Relaxed structures: Pna21 ZnSiN2(010) on F-43m AlP(110)

3 cells of ZnSiN2(010) on 4 of AlP(110), with [100] along [001]; the film is strained by +4.5% and +2.6% in the plane and −2.1% along its normal. The learned potential PET-MAD placed the film on the substrate, for up to three pairs of terminations. DFT then relaxed up to 6 Å on each side of the interface, with the rest of the substrate held and the rest of the film rigid, and the same atoms of each slab alone.

The interface (40 Al, 72 N, 40 P, 36 Si and 36 Zn atoms), relaxed in r2SCAN+rVV10:
224
Lattice="0 5.4636 0 -15.4534 0 0 0 0 50.4" pbc="T T F"
P -11.595 1.223 7.122
P -7.732 1.223 7.122
P -3.868 1.223 7.122
P -0.005 1.223 7.122
Al -13.526 2.326 7.729
Al -9.663 2.326 7.729
Al -5.799 2.326 7.729
Al -1.936 2.326 7.729
Al -11.591 0.003 9.144
Al -7.728 0.003 9.144
Al -3.864 0.003 9.144
Al -0.001 0.003 9.144
P -13.524 4.099 9.239
P -9.66 4.099 9.239
P -5.797 4.099 9.239
P -1.934 4.099 9.239
P -11.59 1.342 11.137
P -7.727 1.342 11.137
P -3.863 1.342 11.137
P 0 1.342 11.137
Al -13.52 2.717 11.176
Al -9.657 2.717 11.176
Al -5.794 2.717 11.176
Al -1.93 2.717 11.176
Al -11.59 0 13.084
Al -7.727 0 13.084
Al -3.863 0 13.084
Al 0 0 13.084
P -13.522 4.098 13.084
P -9.658 4.098 13.084
P -5.795 4.098 13.084
P -1.932 4.098 13.084
P -11.59 1.366 15.015
P -7.727 1.366 15.015
P -3.863 1.366 15.015
P 0 1.366 15.015
Al -13.522 2.732 15.015
Al -9.658 2.732 15.015
Al -5.795 2.732 15.015
Al -1.932 2.732 15.015
Al -11.59 0 16.947
Al -7.727 0 16.947
Al -3.863 0 16.947
Al 0 0 16.947
P -13.522 4.098 16.947
P -9.658 4.098 16.947
P -5.795 4.098 16.947
P -1.932 4.098 16.947
P -11.59 1.366 18.879
P -7.727 1.366 18.879
P -3.863 1.366 18.879
P 0 1.366 18.879
Al -13.522 2.732 18.879
Al -9.658 2.732 18.879
Al -5.795 2.732 18.879
Al -1.932 2.732 18.879
P -9.694 4.194 20.692
Al -15.432 0.035 20.848
Al -7.737 0 20.814
P -5.815 4.073 20.825
P -1.896 4.101 20.829
Al -3.837 5.401 20.769
Al -11.64 0.048 20.864
P -13.518 4.081 20.862
Al -9.684 2.697 22.425
P -3.801 1.334 22.648
Al -5.809 2.54 22.633
P -7.849 1.274 22.784
P -0.023 1.456 22.761
Al -1.942 2.826 22.818
P -11.534 1.325 22.867
Al -13.472 2.809 22.898
Al -9.705 0.645 24.442
P -5.286 3.744 24.549
P -9.62 3.83 24.472
Al -15.342 0.179 24.726
Al -3.986 0.191 24.667
P -13.602 4.21 24.774
P -2.012 4.261 24.878
Al -7.424 4.272 25.229
N -4.221 1.115 26.241
N -9.966 1.152 26.217
N -15.286 1.289 26.207
Zn -7.172 0.972 26.258
N -2.489 3.275 26.341
Zn -11.991 0.798 26.435
Si -14.423 2.798 26.412
Si -4.287 2.808 26.358
Zn -1.826 1.169 26.511
Si -9.478 2.78 26.478
N -7.702 2.946 26.639
N -12.806 2.527 26.86
N -5.071 3.539 27.738
N -15.335 3.663 27.672
Zn -14.545 0.099 27.813
N -10.24 3.556 27.801
Zn -4.267 0.002 27.903
Si -1.614 3.761 27.865
Zn -9.411 5.448 27.884
Si -12.005 3.506 28.003
Si -6.832 3.617 28.01
N -12.488 5.229 28.13
N -2.147 5.405 28.111
N -7.323 5.303 28.183
N -2.145 2.656 29.158
Si -1.633 0.956 29.439
N -12.423 2.57 29.438
N -7.294 2.588 29.352
Zn -14.518 2.789 29.428
Zn -4.229 2.756 29.441
Si -11.971 0.848 29.475
Si -6.81 0.884 29.485
Zn -9.399 2.732 29.491
N -10.191 0.797 29.591
N -5.038 0.828 29.595
N -15.331 0.87 29.589
N -2.458 0.251 30.818
N -12.771 0.164 30.862
N -7.611 0.198 30.874
Si -14.536 0.135 30.977
Si -9.378 0.123 30.989
Si -4.221 0.142 30.979
Zn -11.939 3.733 31.009
Zn -6.799 3.747 30.996
Zn -1.657 3.771 30.954
N -15.039 3.889 31.13
N -9.859 3.881 31.147
N -4.696 3.886 31.129
N -15.025 1.156 32.346
N -9.874 1.156 32.346
N -4.723 1.156 32.346
Zn -11.963 1.009 32.518
Zn -6.812 1.009 32.518
Zn -1.661 1.009 32.518
Si -14.528 2.865 32.507
Si -9.377 2.865 32.507
Si -4.226 2.865 32.507
N -12.758 2.939 32.656
N -7.606 2.939 32.656
N -2.455 2.939 32.656
N -15.338 3.565 33.89
N -10.186 3.565 33.89
N -5.035 3.565 33.89
Zn -14.543 0.034 34.027
Zn -9.392 0.034 34.027
Zn -4.241 0.034 34.027
Si -11.956 3.641 34.042
Si -6.804 3.641 34.042
Si -1.653 3.641 34.042
N -12.451 5.352 34.197
N -7.3 5.352 34.197
N -2.148 5.352 34.197
N -12.448 2.618 35.406
N -7.297 2.618 35.406
N -2.145 2.618 35.406
Si -11.956 0.907 35.562
Si -6.805 0.907 35.562
Si -1.654 0.907 35.562
Zn -14.539 2.763 35.576
Zn -9.388 2.763 35.576
Zn -4.237 2.763 35.576
N -15.338 0.833 35.718
N -10.187 0.833 35.718
N -5.036 0.833 35.718
N -12.761 0.205 36.947
N -7.609 0.205 36.947
N -2.458 0.205 36.947
Si -14.53 0.131 37.1
Si -9.379 0.131 37.1
Si -4.228 0.131 37.1
Zn -11.962 3.741 37.085
Zn -6.811 3.741 37.085
Zn -1.66 3.741 37.085
N -15.022 3.884 37.257
N -9.871 3.884 37.257
N -4.72 3.884 37.257
N -15.025 1.156 38.462
N -9.874 1.156 38.462
N -4.723 1.156 38.462
Zn -11.96 1.012 38.624
Zn -6.809 1.012 38.624
Zn -1.658 1.012 38.624
Si -14.532 2.865 38.626
Si -9.381 2.865 38.626
Si -4.23 2.865 38.626
N -12.765 2.931 38.768
N -7.614 2.931 38.768
N -2.462 2.931 38.768
N -15.339 3.561 40.008
N -10.188 3.561 40.008
N -5.037 3.561 40.008
Zn -14.541 0.025 40.091
Zn -9.39 0.025 40.091
Zn -4.238 0.025 40.091
Si -11.954 3.632 40.147
Si -6.803 3.632 40.147
Si -1.652 3.632 40.147
N -12.436 5.355 40.287
N -7.285 5.355 40.287
N -2.134 5.355 40.287
N -12.46 2.612 41.523
N -7.309 2.612 41.523
N -2.158 2.612 41.523
Si -11.988 0.914 41.687
Si -6.837 0.914 41.687
Si -1.685 0.914 41.687
Zn -14.532 2.712 41.786
Zn -9.381 2.712 41.786
Zn -4.23 2.712 41.786
N -15.37 0.862 41.864
N -10.219 0.862 41.864
N -5.068 0.862 41.864
Si -14.468 5.273 42.869
Si -9.317 5.273 42.869
Si -4.165 5.273 42.869
N -12.828 0.134 42.986
N -7.677 0.134 42.986
N -2.526 0.134 42.986
Zn -11.842 3.864 43.07
Zn -6.691 3.864 43.07
Zn -1.539 3.864 43.07
N -15.108 3.836 43.342
N -9.957 3.836 43.342
N -4.806 3.836 43.342

The strained slab of Pna21 ZnSiN2(010) alone (72 N, 36 Si and 36 Zn atoms), relaxed in r2SCAN+rVV10:
144
Lattice="0 5.4636 0 -15.4534 0 0 0 0 30.24" pbc="T T F"
N -15.107 1.083 6.584
N -9.956 1.083 6.584
N -4.804 1.083 6.584
Zn -11.846 1.107 6.854
Zn -6.695 1.107 6.854
Zn -1.544 1.107 6.854
N -12.833 2.85 6.932
N -7.682 2.85 6.932
N -2.53 2.85 6.932
Si -14.472 2.528 7.04
Si -9.322 2.528 7.04
Si -4.17 2.528 7.041
N -15.377 3.579 8.055
N -10.226 3.579 8.055
N -5.075 3.579 8.055
Zn -14.534 5.428 8.14
Zn -9.383 5.428 8.14
Zn -4.231 5.428 8.14
Si -11.996 3.629 8.23
Si -6.845 3.63 8.23
Si -1.694 3.629 8.23
N -12.47 5.328 8.398
N -7.319 5.328 8.399
N -2.168 5.328 8.399
N -12.443 2.605 9.631
N -7.292 2.605 9.631
N -2.141 2.605 9.631
Si -11.965 0.886 9.773
Si -6.814 0.886 9.773
Si -1.663 0.886 9.773
Zn -14.546 2.738 9.826
Zn -9.395 2.738 9.826
Zn -4.244 2.738 9.826
N -15.352 0.813 9.915
N -10.201 0.814 9.915
N -5.05 0.814 9.915
N -12.778 0.183 11.15
N -7.627 0.183 11.15
N -2.476 0.184 11.15
Si -14.544 0.116 11.294
Si -9.393 0.117 11.294
Si -4.242 0.116 11.294
Zn -11.965 3.727 11.295
Zn -6.814 3.727 11.294
Zn -1.662 3.727 11.294
N -15.03 3.869 11.462
N -9.878 3.869 11.462
N -4.727 3.869 11.462
N -15.035 1.134 12.664
N -9.884 1.134 12.664
N -4.733 1.134 12.664
Zn -11.973 0.988 12.836
Zn -6.822 0.988 12.836
Zn -1.671 0.988 12.836
Si -14.538 2.844 12.825
Si -9.387 2.844 12.825
Si -4.236 2.844 12.825
N -12.767 2.918 12.974
N -7.616 2.918 12.974
N -2.465 2.918 12.974
N -15.347 3.543 14.208
N -10.196 3.543 14.208
N -5.045 3.543 14.208
Zn -14.553 0.012 14.346
Zn -9.402 0.012 14.346
Zn -4.25 0.012 14.346
Si -11.965 3.619 14.36
Si -6.814 3.619 14.36
Si -1.663 3.619 14.36
N -12.46 5.33 14.515
N -7.309 5.33 14.515
N -2.158 5.33 14.515
N -12.457 2.597 15.724
N -7.306 2.597 15.724
N -2.155 2.597 15.724
Si -11.966 0.885 15.88
Si -6.815 0.885 15.88
Si -1.664 0.885 15.88
Zn -14.549 2.742 15.894
Zn -9.398 2.742 15.894
Zn -4.247 2.742 15.894
N -15.348 0.812 16.036
N -10.197 0.812 16.036
N -5.045 0.812 16.036
N -12.77 0.184 17.265
N -7.619 0.184 17.265
N -2.468 0.184 17.265
Si -14.54 0.11 17.418
Si -9.389 0.11 17.418
Si -4.238 0.11 17.418
Zn -11.972 3.72 17.403
Zn -6.82 3.72 17.403
Zn -1.669 3.72 17.403
N -15.032 3.862 17.575
N -9.881 3.862 17.575
N -4.729 3.862 17.575
N -15.035 1.134 18.78
N -9.884 1.134 18.78
N -4.733 1.134 18.78
Zn -11.97 0.99 18.943
Zn -6.819 0.99 18.943
Zn -1.667 0.99 18.943
Si -14.542 2.844 18.944
Si -9.391 2.844 18.944
Si -4.24 2.844 18.944
N -12.774 2.91 19.086
N -7.623 2.91 19.086
N -2.472 2.91 19.086
N -15.349 3.54 20.326
N -10.198 3.54 20.326
N -5.047 3.54 20.326
Zn -14.55 0.003 20.409
Zn -9.399 0.003 20.409
Zn -4.248 0.003 20.409
Si -11.964 3.611 20.465
Si -6.813 3.611 20.465
Si -1.662 3.611 20.465
N -12.446 5.333 20.605
N -7.295 5.333 20.605
N -2.144 5.333 20.605
N -12.47 2.591 21.841
N -7.319 2.591 21.841
N -2.168 2.591 21.841
Si -11.998 0.893 22.006
Si -6.846 0.893 22.006
Si -1.695 0.893 22.006
Zn -14.542 2.691 22.104
Zn -9.391 2.691 22.104
Zn -4.24 2.691 22.104
N -15.38 0.84 22.182
N -10.229 0.84 22.182
N -5.078 0.84 22.182
Si -14.477 5.251 23.187
Si -9.326 5.251 23.187
Si -4.175 5.251 23.187
N -12.838 0.112 23.304
N -7.687 0.112 23.304
N -2.535 0.112 23.304
Zn -11.851 3.843 23.388
Zn -6.7 3.843 23.388
Zn -1.549 3.843 23.388
N -15.118 3.814 23.661
N -9.967 3.814 23.661
N -4.816 3.814 23.661

The interface (40 Al, 72 N, 40 P, 36 Si and 36 Zn atoms), relaxed in r2SCAN+rVV10:
224
Lattice="0 5.4636 0 -15.4534 0 0 0 0 50.4" pbc="T T F"
P -11.595 1.223 7.173
P -7.732 1.223 7.173
P -3.868 1.223 7.173
P -0.005 1.223 7.173
Al -13.526 2.326 7.78
Al -9.663 2.326 7.78
Al -5.799 2.326 7.78
Al -1.936 2.326 7.78
Al -11.591 0.003 9.195
Al -7.728 0.003 9.195
Al -3.864 0.003 9.195
Al -0.001 0.003 9.195
P -13.524 4.099 9.29
P -9.66 4.099 9.29
P -5.797 4.099 9.29
P -1.934 4.099 9.29
P -11.59 1.342 11.188
P -7.727 1.342 11.188
P -3.863 1.342 11.188
P 0 1.342 11.188
Al -13.52 2.717 11.227
Al -9.657 2.717 11.227
Al -5.794 2.717 11.227
Al -1.93 2.717 11.227
Al -11.59 0 13.135
Al -7.727 0 13.135
Al -3.863 0 13.135
Al 0 0 13.135
P -13.522 4.098 13.135
P -9.658 4.098 13.135
P -5.795 4.098 13.135
P -1.932 4.098 13.135
P -11.59 1.366 15.066
P -7.727 1.366 15.066
P -3.863 1.366 15.066
P 0 1.366 15.066
Al -13.522 2.732 15.066
Al -9.658 2.732 15.066
Al -5.795 2.732 15.066
Al -1.932 2.732 15.066
Al -11.59 0 16.998
Al -7.727 0 16.998
Al -3.863 0 16.998
Al 0 0 16.998
P -13.522 4.098 16.998
P -9.658 4.098 16.998
P -5.795 4.098 16.998
P -1.932 4.098 16.998
P -11.59 1.366 18.93
P -7.727 1.366 18.93
P -3.863 1.366 18.93
P 0 1.366 18.93
Al -13.522 2.732 18.93
Al -9.658 2.732 18.93
Al -5.795 2.732 18.93
Al -1.932 2.732 18.93
P -13.534 4.118 20.801
P -9.653 4.126 20.797
Al -7.684 5.429 20.848
Al -11.592 0.013 20.862
P -5.739 4.109 20.894
P -1.991 4.101 20.907
Al -0.047 5.429 20.867
Al -3.867 0.115 20.97
Al -13.43 2.525 22.513
Al -9.731 2.553 22.519
P -7.701 1.391 22.735
P -0.029 1.365 22.795
P -11.575 1.173 22.857
Al -5.853 2.879 22.909
Al -1.888 2.852 22.919
P -3.889 1.438 23.052
P -13.692 3.839 24.396
P -9.466 3.797 24.465
Al -8.278 0.288 24.713
Al -14.893 0.232 24.772
P -6.245 4.393 24.892
P -1.611 4.362 24.902
Al -3.894 5.332 24.988
Al -11.568 4.293 25.251
Zn -11.302 1.019 26.131
N -6.703 3.154 26.114
N -1.754 3.118 26.175
Si -8.482 2.949 26.279
Si -3.555 2.99 26.278
N -14.369 1.166 26.424
N -8.774 1.206 26.35
Zn -5.974 1.256 26.416
Si -13.631 2.835 26.394
N -3.926 1.145 26.497
Zn -1.004 1.343 26.518
N -11.922 2.838 26.48
N -14.303 3.914 27.647
N -9.009 3.955 27.644
Si -8.537 0.207 27.808
N -3.937 3.945 27.785
Si -13.778 0.141 27.858
Si -3.463 0.182 27.926
Zn -5.991 3.855 27.917
Zn -0.887 3.855 27.878
N -6.777 0.307 28.034
Zn -11.12 3.826 27.961
N -12.077 0.219 28.14
N -1.703 0.305 28.054
N -14.583 0.898 29.223
N -9.413 0.911 29.155
N -4.249 0.93 29.285
Si -11.195 0.977 29.4
Si -6.009 1.002 29.437
Si -0.872 0.996 29.435
Zn -13.725 2.821 29.383
Zn -8.595 2.829 29.374
Zn -3.429 2.836 29.422
N -11.65 2.685 29.61
N -6.506 2.707 29.571
N -1.352 2.707 29.57
N -11.618 5.432 30.808
N -6.512 5.436 30.78
N -1.355 5.43 30.785
Zn -13.719 0.112 30.923
Zn -8.616 0.12 30.91
Si -11.154 3.719 30.944
Si -6.015 3.729 30.937
Si -0.852 3.724 30.934
Zn -3.441 0.105 30.963
N -14.541 3.646 31.072
N -9.382 3.644 31.069
N -4.251 3.654 31.094
N -11.966 3.024 32.315
N -6.815 3.024 32.315
N -1.664 3.024 32.315
Zn -11.172 1.091 32.453
Zn -6.02 1.091 32.453
Zn -0.869 1.091 32.453
Si -13.735 2.947 32.467
Si -8.584 2.947 32.467
Si -3.433 2.947 32.467
N -14.23 1.236 32.622
N -9.079 1.236 32.622
N -3.928 1.236 32.622
N -14.227 3.97 33.831
N -9.076 3.97 33.831
N -3.925 3.97 33.831
Si -13.736 0.218 33.987
Si -8.585 0.218 33.987
Si -3.434 0.218 33.987
Zn -11.168 3.825 34.001
Zn -6.016 3.825 34.001
Zn -0.865 3.825 34.001
N -11.966 0.291 34.142
N -6.815 0.291 34.142
N -1.664 0.291 34.142
N -14.54 0.919 35.372
N -9.389 0.919 35.372
N -4.238 0.919 35.372
Si -11.159 0.993 35.525
Si -6.008 0.993 35.525
Si -0.856 0.993 35.525
Zn -13.742 2.847 35.51
Zn -8.59 2.847 35.51
Zn -3.439 2.847 35.51
N -11.651 2.705 35.682
N -6.499 2.705 35.682
N -1.348 2.705 35.682
N -11.654 5.432 36.887
N -6.503 5.432 36.887
N -1.351 5.432 36.887
Si -11.157 3.723 37.047
Si -6.005 3.723 37.047
Si -0.854 3.723 37.047
Zn -13.743 0.115 37.059
Zn -8.592 0.115 37.059
Zn -3.441 0.115 37.059
N -14.537 3.649 37.197
N -9.386 3.649 37.197
N -4.235 3.649 37.197
N -11.966 3.024 38.431
N -6.815 3.024 38.431
N -1.664 3.024 38.431
Zn -11.159 1.097 38.556
Zn -6.008 1.097 38.556
Zn -0.856 1.097 38.556
Si -13.736 2.951 38.587
Si -8.585 2.951 38.587
Si -3.433 2.951 38.587
N -14.222 1.24 38.731
N -9.07 1.24 38.731
N -3.919 1.24 38.731
N -14.22 3.968 39.95
N -9.069 3.968 39.95
N -3.918 3.968 39.95
Si -13.729 0.216 40.086
Si -8.578 0.216 40.086
Si -3.426 0.216 40.086
Zn -11.152 3.853 40.064
Zn -6.001 3.853 40.064
Zn -0.85 3.853 40.064
N -11.957 0.315 40.237
N -6.806 0.315 40.237
N -1.655 0.315 40.237
N -14.531 0.903 41.49
N -9.38 0.903 41.49
N -4.229 0.903 41.49
Si -11.143 0.98 41.659
Si -5.992 0.98 41.659
Si -0.841 0.98 41.659
Zn -13.713 2.764 41.737
Zn -8.562 2.764 41.737
Zn -3.411 2.764 41.737
N -11.67 2.668 41.848
N -6.519 2.668 41.848
N -1.368 2.668 41.848
Si -10.931 3.874 42.835
Si -5.78 3.874 42.835
Si -0.629 3.874 42.835
N -11.68 5.388 42.937
N -6.529 5.388 42.937
N -1.378 5.388 42.937
Zn -13.606 5.281 42.991
Zn -8.455 5.281 42.991
Zn -3.304 5.281 42.991
N -14.532 3.652 43.297
N -9.381 3.652 43.297
N -4.23 3.652 43.297

The strained slab of Pna21 ZnSiN2(010) alone (72 N, 36 Si and 36 Zn atoms), relaxed in r2SCAN+rVV10:
144
Lattice="0 5.4636 0 -15.4534 0 0 0 0 30.24" pbc="T T F"
N -11.972 3.013 6.583
N -6.821 3.013 6.583
N -1.67 3.012 6.583
N -14.277 1.286 6.942
N -9.126 1.286 6.942
N -3.974 1.286 6.942
Zn -11.063 1.366 6.878
Zn -5.912 1.366 6.878
Zn -0.761 1.366 6.878
Si -13.53 2.8 7.026
Si -8.379 2.8 7.026
Si -3.228 2.8 7.026
N -14.268 4.001 8.024
N -9.117 4.001 8.024
N -3.966 4.001 8.024
Zn -11.158 3.905 8.135
Zn -6.007 3.905 8.135
Zn -0.856 3.905 8.135
Si -13.744 0.224 8.213
Si -8.593 0.224 8.213
Si -3.442 0.224 8.213
N -11.983 0.298 8.388
N -6.832 0.298 8.388
N -1.681 0.298 8.388
N -14.557 0.887 9.638
N -9.406 0.887 9.638
N -4.255 0.887 9.638
Si -11.176 0.983 9.787
Si -6.025 0.983 9.787
Si -0.874 0.983 9.787
Zn -13.748 2.804 9.812
Zn -8.597 2.804 9.812
Zn -3.446 2.804 9.812
N -11.664 2.693 9.929
N -6.513 2.693 9.928
N -1.362 2.693 9.928
N -11.669 5.419 11.143
N -6.518 5.419 11.144
N -1.367 5.419 11.144
Zn -13.753 0.095 11.313
Zn -8.602 0.095 11.313
Zn -3.451 0.095 11.313
Si -11.182 3.711 11.287
Si -6.03 3.71 11.287
Si -0.879 3.711 11.287
N -14.564 3.637 11.448
N -9.413 3.637 11.448
N -4.262 3.637 11.448
N -11.984 3.013 12.679
N -6.833 3.013 12.679
N -1.681 3.013 12.679
Zn -11.189 1.08 12.816
Zn -6.038 1.08 12.816
Zn -0.887 1.08 12.816
Si -13.753 2.936 12.831
Si -8.602 2.936 12.831
Si -3.451 2.936 12.831
N -14.248 1.225 12.986
N -9.097 1.225 12.986
N -3.946 1.225 12.986
N -14.245 3.959 14.195
N -9.094 3.959 14.195
N -3.943 3.959 14.195
Si -13.754 0.207 14.351
Si -8.603 0.207 14.351
Si -3.452 0.207 14.351
Zn -11.185 3.814 14.365
Zn -6.034 3.814 14.365
Zn -0.883 3.814 14.365
N -11.984 0.28 14.507
N -6.833 0.28 14.507
N -1.682 0.28 14.507
N -14.558 0.908 15.736
N -9.407 0.908 15.736
N -4.256 0.908 15.736
Si -11.176 0.982 15.889
Si -6.025 0.982 15.889
Si -0.874 0.982 15.889
Zn -13.759 2.836 15.874
Zn -8.608 2.836 15.874
Zn -3.457 2.836 15.874
N -11.668 2.694 16.046
N -6.517 2.694 16.046
N -1.366 2.694 16.046
N -11.671 5.421 17.251
N -6.52 5.421 17.251
N -1.369 5.421 17.251
Zn -13.761 0.104 17.423
Zn -8.61 0.104 17.423
Zn -3.459 0.104 17.423
Si -11.174 3.712 17.411
Si -6.023 3.712 17.411
Si -0.872 3.712 17.411
N -14.555 3.638 17.561
N -9.404 3.638 17.561
N -4.253 3.638 17.561
N -11.984 3.013 18.795
N -6.833 3.013 18.795
N -1.681 3.013 18.795
Zn -11.176 1.086 18.92
Zn -6.025 1.086 18.92
Zn -0.874 1.086 18.92
Si -13.753 2.939 18.951
Si -8.602 2.939 18.951
Si -3.451 2.939 18.951
N -14.239 1.229 19.095
N -9.088 1.229 19.095
N -3.937 1.229 19.095
N -14.237 3.957 20.315
N -9.086 3.957 20.315
N -3.935 3.957 20.315
Zn -11.17 3.842 20.428
Zn -6.019 3.842 20.428
Zn -0.867 3.842 20.428
Si -13.746 0.205 20.451
Si -8.595 0.205 20.451
Si -3.444 0.205 20.451
N -11.975 0.304 20.601
N -6.824 0.304 20.601
N -1.673 0.304 20.601
N -14.549 0.892 21.854
N -9.398 0.892 21.854
N -4.247 0.892 21.854
Si -11.16 0.969 22.023
Si -6.009 0.969 22.023
Si -0.858 0.969 22.023
Zn -13.73 2.753 22.102
Zn -8.579 2.753 22.102
Zn -3.428 2.753 22.102
N -11.688 2.657 22.212
N -6.537 2.657 22.212
N -1.386 2.657 22.212
Si -10.949 3.863 23.199
Si -5.798 3.863 23.199
Si -0.647 3.863 23.199
N -11.698 5.377 23.301
N -6.547 5.377 23.301
N -1.396 5.377 23.301
Zn -13.624 5.27 23.355
Zn -8.472 5.27 23.355
Zn -3.321 5.27 23.355
N -14.55 3.641 23.661
N -9.398 3.641 23.661
N -4.247 3.641 23.661
